Relaxed surfaces of Sr10As2Se7 (P21/c)

Miller indices refer to the conventional cell with roughly a = 7.7 Å, b = 37.3 Å, c = 8.9 Å, beta = 106.7°. A slab's termination, or an adsorbate's site, needn't be the most stable one. Unless it was free, the lattice is the bulk crystal's, which may come from another functional.

A (10-1) slab (16 As, 56 Se and 80 Sr atoms), relaxed in r2SCAN with the first 92 atoms held:
152
Lattice="9.9258 0 0 0 37.1712 0 0 0 31.6573" pbc="T T F"
Se 2.012 6.645 12.077
As 2.001 11.85 12.059
Sr 2.037 22.357 12.092
Sr 2.057 33.332 12.117
Sr 9.047 12.908 12.39
Se 8.979 23.291 12.376
Se 8.94 32.437 12.365
Sr 8.995 5.653 12.461
Sr 5.991 24.239 12.617
Se 6.007 4.705 12.703
Se 6.046 13.851 12.713
Sr 5.939 31.494 12.689
Sr 3.023 3.771 12.987
Sr 3.003 14.746 12.961
Se 3.048 25.23 13.002
As 3.058 30.436 13.02
Sr 0.056 29.738 13.236
Se 0.057 2.825 13.28
Se 0.045 15.756 13.291
Sr 9.925 26.015 13.295
Sr 7.006 1.879 13.587
Sr 7.004 16.706 13.59
Se 4.026 0.951 13.885
Se 4.022 17.621 13.88
As 7.32 27.924 13.87
Sr 4.257 27.867 14.089
Sr 1.051 0 14.184
Sr 1.051 18.586 14.184
Sr 7.77 9.305 14.279
As 4.707 9.247 14.498
Se 8.005 19.55 14.488
Se 8.001 36.22 14.483
Sr 5.023 20.465 14.778
Sr 5.021 35.293 14.782
Sr 2.045 7.433 15.132
Sr 2.102 11.156 15.073
Se 2.057 21.415 15.077
Se 2.044 34.346 15.088
As 8.969 6.736 15.348
Se 8.979 11.941 15.366
Sr 9.025 22.425 15.407
Sr 9.004 33.4 15.382
Sr 6.088 5.677 15.679
Se 5.982 23.32 15.655
Se 6.02 32.466 15.665
Sr 6.036 12.932 15.751
Sr 3.032 31.518 15.907
Se 3.087 4.734 16.003
Se 3.048 13.88 15.992
Sr 2.98 24.263 15.978
Sr 0.044 3.839 16.251
Sr 0.065 14.814 16.276
As 0.1 25.321 16.309
Se 0.09 30.526 16.292
Sr 7.024 26.019 16.525
Se 7.012 2.829 16.58
Se 7.025 15.76 16.57
Sr 6.966 29.742 16.584
Sr 4.046 1.879 16.88
Sr 4.048 16.707 16.876
Se 1.064 0.964 17.169
Se 1.067 17.635 17.174
As 4.361 27.833 17.159
Sr 1.299 27.89 17.379
Sr 8.018 0 17.473
Sr 8.018 18.586 17.473
Sr 4.811 9.281 17.568
As 1.749 9.338 17.788
Se 5.043 19.537 17.772
Se 5.047 36.207 17.777
Sr 2.062 20.464 18.071
Sr 2.065 35.292 18.067
Sr 9.07 7.43 18.362
Sr 9.012 11.153 18.421
Se 9.011 21.411 18.377
Se 9.024 34.342 18.367
As 6.01 11.85 18.637
Se 6.021 6.645 18.655
Sr 6.046 22.357 18.671
Sr 6.066 33.332 18.696
Se 3.023 32.437 18.944
Sr 3.078 5.653 19.04
Sr 3.13 12.908 18.969
Se 3.062 23.291 18.955
Sr 0.074 24.239 19.196
Se 0.09 4.705 19.281
Se 0.129 13.851 19.292
Sr 0.022 31.494 19.267
Sr 7.012 14.746 19.54
Sr 7.032 3.771 19.565
Se 7.057 25.23 19.581
As 7.067 30.436 19.599
Sr 3.619 9.277 7.736
As 0.614 9.367 8.065
As 4.95 6.761 8.721
Sr 7.981 7.428 8.687
Sr 8.024 11.154 8.708
Se 4.97 11.913 8.696
Sr 2.096 5.649 9.167
Sr 2 12.873 9.223
Se 8.953 13.914 9.392
Se 9.02 4.723 9.451
Sr 5.965 3.854 9.717
Sr 5.968 14.796 9.776
Se 3.015 2.818 10.002
Se 3.016 15.756 9.96
Sr 0.047 1.882 10.374
Sr 0.052 16.691 10.379
Se 6.99 0.963 10.579
Se 6.988 17.642 10.578
Sr 4.022 0.01 10.962
Sr 4.014 18.551 10.967
Sr 0.795 9.275 11.074
Se 1.045 19.551 11.167
Se 1.044 36.204 11.187
As 7.642 9.35 11.251
Sr 7.99 20.428 11.569
Sr 7.987 35.309 11.553
Se 5.018 21.452 11.742
Sr 5.043 7.432 11.772
Sr 4.987 11.142 11.827
Se 5.025 34.341 11.779
Sr 4.082 29.728 19.83
Se 4.05 2.866 19.915
Se 4.044 15.755 19.879
Sr 4.026 26.017 19.885
Sr 1.079 1.843 20.088
Sr 1.081 16.724 20.104
As 1.426 27.935 20.407
Se 8.024 0.965 20.49
Se 8.024 17.618 20.47
Sr 8.273 27.861 20.584
Sr 5.047 18.595 20.695
Sr 5.054 37.136 20.691
Se 2.079 19.548 21.078
Se 2.081 36.227 21.08
Sr 9.022 20.468 21.283
Sr 9.016 35.277 21.279
Se 6.053 21.403 21.655
Se 6.053 34.342 21.698
Sr 3.103 22.44 21.941
Sr 3.101 33.381 21.881
Se 0.048 23.309 22.206
Se 0.116 32.499 22.266
Sr 7.069 31.459 22.434
Sr 6.972 24.235 22.491
As 4.119 25.346 22.936
Sr 1.045 29.739 22.949
Sr 1.088 26.013 22.97
Se 4.098 30.498 22.961
As 8.455 27.953 23.593
Sr 5.45 27.863 23.921

A (11-1) slab (16 As, 56 Se and 80 Sr atoms), relaxed in r2SCAN with the first 95 atoms held:
152
Lattice="9.9258 0 0 -4.009 37.7488 0 0 0 32.3763" pbc="T T F"
Se 3.919 33.431 11.997
Sr 0.931 32.455 12.069
Se 7.953 14.469 12.324
Sr -0.039 21.193 12.274
Se -2.012 31.412 12.276
Sr 4.865 30.588 12.427
Sr 4.91 15.307 12.724
Se 6.91 22.072 12.741
As 2.26 28.608 12.661
Sr -0.802 28.626 12.887
Sr -0.248 9.719 13.073
Se 1.952 16.244 13.225
Sr 3.944 22.953 13.195
As 6.615 9.624 13.279
Sr 3.953 7.727 13.587
Se 0.961 23.823 13.637
As 0.951 7.003 13.678
Sr -1.014 17.128 13.685
Sr 7.996 5.903 13.82
Se 4.995 4.918 13.974
Sr -2.027 24.714 14.04
Sr 1.952 3.994 14.063
Se 5.93 17.978 14.13
Se 8.92 2.942 14.211
Sr 4.01 11.404 14.178
Sr 5.954 1.954 14.34
Se 2.971 1.002 14.466
Sr 0 0 14.597
Se 0.961 12.125 14.603
Sr 2.958 18.874 14.597
Se 4.956 25.624 14.592
Se 2.945 36.746 14.729
Sr -0.037 35.795 14.854
Sr 1.907 26.345 15.017
Se -3.003 34.807 14.984
Se -0.013 19.771 15.065
Sr 3.965 33.755 15.132
Sr 7.944 13.035 15.155
Se 0.922 32.831 15.221
Sr -2.079 31.846 15.374
Sr 6.931 20.621 15.509
As 4.966 30.746 15.516
Se 4.956 13.926 15.558
Sr 1.964 30.022 15.608
As -0.698 28.124 15.915
Sr 1.972 14.796 16
Se 3.964 21.505 15.97
Sr 6.165 28.03 16.122
Sr 6.719 9.122 16.308
As 3.657 9.141 16.534
Se -0.993 15.677 16.454
Sr 1.007 22.442 16.47
Sr 1.052 7.161 16.767
Se 7.928 6.337 16.919
Sr 5.956 16.555 16.921
Se -2.036 23.28 16.871
Sr 4.986 5.294 17.125
Se 1.998 4.318 17.198
Sr 8.94 3.349 17.314
Se 5.974 2.366 17.439
Se 2.975 17.417 17.376
Sr 4.888 24.152 17.353
Sr 0.994 10.817 17.474
Sr 2.997 1.381 17.575
Se 0.017 0.415 17.708
As 7.918 11.466 17.809
Sr 0 18.301 17.836
Sr 2.958 37.176 17.836
As 2.008 25.137 17.864
Se -0.017 36.187 17.965
Sr -2.997 35.222 18.097
Sr -0.994 25.786 18.198
Se 3.952 34.236 18.234
Sr 5.038 12.45 18.32
Se 6.951 19.186 18.297
Sr 0.986 33.253 18.358
Sr 4.94 31.309 18.547
Se -1.998 32.284 18.475
Se 2.036 13.323 18.802
Sr 3.97 20.047 18.752
Se 1.997 30.265 18.754
Sr -1.052 29.441 18.905
As 6.269 27.462 19.139
Sr -1.007 14.16 19.202
Se 0.993 20.926 19.218
Sr 3.207 27.48 19.365
Sr 3.761 8.573 19.551
Se 5.961 15.098 19.703
Sr -1.972 21.806 19.673
As 0.698 8.478 19.757
Sr 7.962 6.581 20.065
Se 4.97 22.676 20.115
As 4.96 5.857 20.156
Sr 2.995 15.981 20.163
Sr 2.079 4.757 20.298
Sr -0.418 12.495 7.99
Se 6.792 13.449 8.2
Sr 3.968 14.311 8.823
Se 0.924 15.014 8.996
Sr 7.877 15.973 9.623
Sr 2.66 10.125 9.961
As -0.391 10.261 10.029
Se 4.908 16.899 9.994
Se 3.964 7.427 10.339
Sr 6.964 8.24 10.493
Sr 1.932 17.698 10.537
Se 7.937 5.436 10.667
Sr 1.004 6.328 10.736
Se 1.992 3.469 10.922
Sr 4.955 4.433 10.935
Se -1.03 18.594 10.866
Sr 6.843 11.984 10.991
Se 5.955 1.538 11.201
Sr 8.935 2.483 11.196
As 3.839 12.546 11.273
Sr 2.976 0.55 11.449
Sr 5.912 19.44 11.459
Se 5.918 37.318 11.462
Se -0.044 35.355 11.697
Sr 2.939 36.358 11.712
Se 2.939 20.345 11.773
Sr 1.003 13.613 11.864
Sr -3.021 34.404 11.973
Se 8.996 3.738 20.425
Sr 5.945 2.875 20.503
Se 0.027 16.824 20.615
Sr 2.024 23.618 20.563
Se 2.988 1.785 20.685
Sr 0.018 0.814 20.754
Se 2.954 37.606 20.944
Sr 6.968 17.709 20.991
Sr -0.017 36.622 21.007
Se -0.902 24.507 21.069
Se -2.995 35.607 21.212
Sr 3.949 34.672 21.259
Sr 6.003 25.174 21.48
Se 0.979 33.69 21.462
Se 4.001 18.607 21.554
Sr -1.985 32.643 21.556
Se 4.888 31.693 21.684
Sr 1.881 30.778 21.792
Sr 1.053 19.489 21.905
Sr 5.951 28.911 21.997
As -0.991 29.659 22.02
Se -1.929 20.236 22.384
As 3.217 26.93 22.367
Sr 0.169 26.996 22.555
Sr 5.05 21.296 22.901
Se 2.015 22.249 23.421
Sr -1.044 22.774 23.641
As 6.216 23.867 24.226
Sr 3.497 24.74 24.501

A (010) slab (8 As, 28 Se and 40 Sr atoms), relaxed in r2SCAN with the first 56 atoms held:
76
Lattice="7.7039 0 0 -2.5386 8.4759 0 0 0 50.7568" pbc="T T F"
Se 2.613 0.793 12.304
Se 1.314 5.003 12.333
Sr -1.298 6.541 13.199
Sr 0.004 2.308 13.267
Se 5.148 3.844 14.209
Se 3.877 8.098 14.213
Sr 3.861 1.155 15.159
Sr 2.589 5.397 15.16
Se 1.293 2.696 16.087
Se 0.017 6.934 16.074
Sr 0 0 17.038
Sr -1.269 4.238 17.038
Se 5.148 1.542 18.002
Se 3.872 5.78 17.989
Sr 2.576 3.079 18.917
Sr 1.305 7.321 18.917
Se 1.288 0.378 19.863
Se 0.017 4.632 19.868
Sr 5.161 6.168 20.81
Sr 6.463 1.935 20.878
Se 3.851 3.473 21.743
Se 2.553 7.683 21.772
Sr 2.502 0.796 22.691
Sr 1.267 4.952 22.716
Se -1.239 6.559 23.683
As 0.051 2.32 23.774
Sr 5.128 3.802 24.468
Sr 3.839 8.12 24.471
Sr 1.588 2.788 26.343
As 2.994 5.517 26.286
Sr 0.319 7.026 26.319
As 4.263 1.279 26.376
Sr 5.108 3.882 28.191
Sr 3.859 8.04 28.194
As -1.218 6.558 28.888
Se 0.03 2.321 28.979
Sr 2.536 0.714 29.946
Sr 1.233 5.034 29.971
Se 3.822 3.445 30.89
Se 2.582 7.711 30.919
Sr 5.194 6.173 31.784
Sr 6.431 1.93 31.852
Se 1.286 0.394 32.794
Se 0.019 4.616 32.799
Sr 2.574 3.083 33.745
Sr 1.307 7.317 33.745
Se 5.142 1.542 34.673
Se 3.879 5.78 34.66
Sr 0 0 35.624
Sr -1.269 4.238 35.624
Se 1.287 2.696 36.588
Se 0.023 6.934 36.575
Sr 3.858 1.159 37.502
Sr 2.591 5.393 37.503
Se 5.146 3.86 38.449
Se 3.879 8.082 38.453
Sr 3.627 5.678 7.722
Sr 4.932 1.494 7.823
As 2.466 3.021 8.298
As 1.27 7.323 8.331
Sr 1.371 0.386 9.564
Sr 0.106 4.672 9.559
As 5.175 6.163 10.235
Se 6.465 1.944 10.365
Sr 3.86 3.498 11.301
Sr 2.612 7.68 11.308
Sr -1.254 6.549 39.378
Sr -0.011 2.308 39.451
Se 2.579 0.759 40.418
Se 1.332 5.032 40.444
Sr 3.969 3.452 41.241
Sr 2.672 7.776 41.262
Se 5.132 6.156 42.235
As 6.403 1.922 42.345
Sr 1.061 0.331 43.022
Sr -0.202 4.547 43.024

A (12-1) slab (16 As, 56 Se and 80 Sr atoms), relaxed in r2SCAN with the first 75 atoms held:
152
Lattice="9.9258 0 0 1.9077 39.4311 0 0 0 29.9986" pbc="T T F"
Sr 5.878 23.482 12.4
As 3.915 28.649 12.361
Se 7.869 18.444 12.525
Sr 9.927 13.513 12.67
Sr 10.839 29.234 12.797
Se 2.901 24.272 13.005
Sr 4.903 19.24 13.124
Se 6.878 14.155 13.208
Sr 9.861 25.066 13.597
Se 1.921 20.006 13.703
Sr 3.935 14.961 13.902
As 8.177 30.733 14
Sr 6.848 34.625 14.048
Sr 10.782 32.724 14.095
Se 3.905 33.561 14.08
Se 9.836 35.599 14.137
Se 6.877 25.852 14.177
Sr 5.115 30.714 14.226
Sr 2.894 36.574 14.181
Se 5.859 37.564 14.22
Sr 8.836 38.558 14.247
Se 9.909 0.101 14.275
Sr 2.958 1.098 14.311
Se 5.933 2.094 14.346
Sr 8.875 20.813 14.311
Sr 8.914 3.068 14.375
Se 1.965 4.062 14.402
Sr 4.931 5.052 14.44
Sr 2.71 10.913 14.396
Se 0.947 15.774 14.445
Se 7.914 6.027 14.484
Se 3.919 8.065 14.541
Sr 6.968 8.902 14.527
Sr 0.977 7.001 14.573
As 9.573 10.893 14.622
Sr 3.89 26.665 14.72
Se 5.904 21.621 14.919
Sr 7.889 16.56 15.024
Se 10.872 27.471 15.414
Sr 2.922 22.386 15.498
Se 4.924 17.354 15.617
Sr 6.911 12.392 15.825
Sr 7.823 28.113 15.952
Se 9.881 23.182 16.097
Sr 1.947 18.144 16.222
As 3.909 12.978 16.261
Sr 6.923 24.024 16.745
Se 8.892 18.919 16.813
Sr 1.029 13.865 16.927
As 5.218 29.721 17.131
Sr 7.881 31.643 17.139
As 10.883 32.372 17.168
Sr 3.837 33.48 17.208
Se 6.839 34.478 17.218
Se 3.88 24.785 17.277
Sr 2.156 29.594 17.319
Sr 9.882 35.404 17.283
Se 2.914 36.466 17.31
Sr 5.88 37.462 17.344
Sr 0 0 17.412
Se 2.971 1.01 17.447
Sr 5.917 19.716 17.412
Se 8.862 38.421 17.377
Sr 5.954 1.969 17.479
Se 8.92 2.965 17.514
Sr 1.952 4.027 17.54
Sr 9.677 9.837 17.505
Se 7.953 14.646 17.546
Se 4.995 4.954 17.605
Sr 7.996 5.951 17.615
As 0.951 7.059 17.656
Sr 3.953 7.788 17.685
As 6.615 9.71 17.693
Sr 10.805 25.567 17.896
Se 2.942 20.512 18.011
Sr 9.455 17.305 7.931
Se 6.689 18.117 8.282
Sr 3.927 18.894 9.059
Se 10.849 19.585 9.298
Sr 2.541 14.318 9.738
As 9.712 15.243 9.967
Sr 7.827 20.345 10.126
Se 4.833 21.252 10.603
Sr 6.926 16.156 10.812
Sr 2.601 26.511 10.842
Sr 8.188 31.965 11.006
Sr 3.796 33.803 11.019
As 6.815 34.563 10.968
Se 9.652 27.007 11.148
As 11.068 32.267 11.134
Sr 9.815 35.564 11.054
Se 2.845 36.686 11.054
Sr 5.891 37.559 11.118
Se 8.853 38.618 11.109
Sr 9.9 0.178 11.213
Se 2.962 1.16 11.161
Se 8.914 3.169 11.22
Se 3.876 16.745 11.171
Sr 5.941 2.113 11.283
Se 4.945 5.078 11.286
Sr 1.822 21.807 11.324
Sr 1.967 4.087 11.356
Sr 7.906 6.12 11.397
Se 1.03 7.111 11.386
As 6.887 9.151 11.365
Sr 4.04 7.949 11.476
Sr 5.736 11.833 11.503
As 2.684 12 11.525
Sr 9.845 9.863 11.618
Se 8.835 22.694 11.773
Sr 0.891 17.563 11.91
Sr 6.981 28.11 12.148
Sr 4.911 15.442 18.011
Se 2.009 16.306 18.633
As 7.973 26.549 18.554
Sr 9.949 21.232 18.757
Sr 3.907 11.134 18.993
Sr 4.968 27.019 18.971
Se 1.1 11.797 19.166
Sr 8.969 16.968 19.249
Se 6.961 22.091 19.18
Se 5.93 17.695 19.764
Sr 3.949 22.755 20.097
Sr 4.852 30.635 20.134
As 2.254 28.659 20.249
Sr 10.84 32.553 20.195
Sr 9.145 28.706 20.266
Sr 6.882 34.488 20.303
Se 7.855 31.406 20.366
Se 3.901 33.425 20.382
Sr 2.902 36.46 20.366
Sr 8.865 38.428 20.432
Sr 3.005 0.963 20.501
Sr 6.812 8.677 20.543
Sr 2.926 18.641 20.548
Se 10.893 23.979 20.544
Se 9.847 35.399 20.456
Se 5.885 37.362 20.5
Se 5.975 1.92 20.631
Sr 8.947 2.939 20.574
Sr 1.204 6.812 20.629
Se 1.918 39.351 20.564
Se 2.014 3.845 20.71
Sr 4.959 5.03 20.681
As 3.976 8.097 20.721
Se 8.029 5.915 20.781
Sr 7.875 24.439 20.755
Se 9.844 19.274 21.022
Sr 6.921 19.879 21.486
Se 5.163 25.395 21.543
Sr 2.438 26.141 21.957
Se 4.248 20.764 22.215
